Relaxed surfaces of CoBr2 (Pnnm)

Miller indices refer to the conventional cell with roughly a = 6.3 Å, b = 6.0 Å, c = 3.7 Å. A slab's termination, or an adsorbate's site, needn't be the most stable one. Unless it was free, the lattice is the bulk crystal's, which may come from another functional.

A (121) slab (20 Br and 10 Co atoms), relaxed in r2SCAN+rVV10:
30
Lattice="7.3233 0 0 3.3624 8.7396 0 0 0 23.621" pbc="T T F"
Br 7.367 2.044 6.523
Br 3.814 1.203 7.206
Br 3.133 6.997 7.31
Br 6.753 6.283 7.502
Co 6.032 0.395 7.69
Co 7.11 3.959 7.924
Co 4.792 6.456 9.058
Br 1.716 3.761 9.306
Br 5.146 3.902 9.268
Co 3.527 1.906 9.63
Br 1.738 0.107 9.908
Br 5.491 0.308 10.049
Br 3.486 6.264 11.244
Br 7.262 6.109 11.594
Co 0 0 11.81
Co 1.681 4.37 11.81
Br 3.423 2.631 12.027
Br 7.199 2.476 12.377
Br 5.195 8.431 13.572
Br 8.948 8.632 13.713
Co 7.159 6.834 13.991
Br 8.97 4.978 14.315
Br 5.54 4.837 14.353
Co 5.894 2.283 14.563
Co 3.576 4.781 15.697
Co 4.654 8.344 15.931
Br 3.933 2.457 16.119
Br 7.553 1.743 16.311
Br 6.872 7.537 16.415
Br 3.319 6.695 17.098

A (101) slab (16 Br and 8 Co atoms), relaxed in r2SCAN+rVV10 with the first 8 atoms held:
24
Lattice="5.8357 0 0 0 7.3233 0 0 0 25.949" pbc="T T F"
Co 0 0 11.348
Co 2.918 3.662 11.348
Br 1.587 1.782 12.433
Br 1.331 5.444 12.433
Br 4.249 3.56 13.516
Br 4.504 7.222 13.516
Co 2.918 1.681 14.601
Co 0 5.343 14.601
Br 4.81 3.077 6.766
Br 3.943 6.738 6.766
Co 5.042 1.091 8.111
Co 3.711 4.753 8.111
Br 1.158 0.095 9.071
Br 1.76 3.757 9.071
Br 4.358 1.763 10.336
Br 4.396 5.424 10.336
Br 1.478 3.58 15.613
Br 1.44 7.242 15.613
Br 4.076 1.586 16.878
Br 4.678 5.248 16.878
Co 2.124 0.59 17.838
Co 0.793 4.252 17.838
Br 1.025 2.266 19.183
Br 1.892 5.928 19.183
